Relaxed surfaces of InAlO2 (R-3m)

Miller indices refer to the conventional cell with roughly a = 2.9 Å, c = 19.4 Å. A slab's termination, or an adsorbate's site, needn't be the most stable one. Unless it was free, the lattice is the bulk crystal's, which may come from another functional.

A (0001) slab (4 Al, 4 In and 8 O atoms), relaxed in r2SCAN:
16
Lattice="2.8974 0 0 0 5.0184 0 0 0 27.224" pbc="T T F"
In 0 1.285 7.595
O 0 0.04 9.431
O 1.449 2.463 9.402
Al 0 3.347 10.334
Al 1.449 0.836 10.446
O 1.449 4.169 11.326
O 0 1.682 11.373
In 0 1.677 13.629
In 1.449 4.177 13.595
O 0 1.686 15.898
O 1.449 4.173 15.851
Al 0 0.001 16.778
Al 1.449 2.508 16.89
O 1.449 0.796 17.793
O 0 3.392 17.822
In 1.449 4.569 19.629

A (0001) slab with In beyond the crystal's formula (2 Al, 3 In and 4 O atoms), relaxed in r2SCAN:
9
Lattice="2.8974 0 0 -1.4487 2.5092 0 0 0 27.224" pbc="T T F"
In 0 0 7.168
O 0 0 9.378
Al 1.449 0.836 10.365
O 0 1.673 11.3
In 0 1.673 13.612
O 0 1.673 15.924
Al 0 0 16.859
O 1.449 0.836 17.846
In 1.449 0.836 20.056
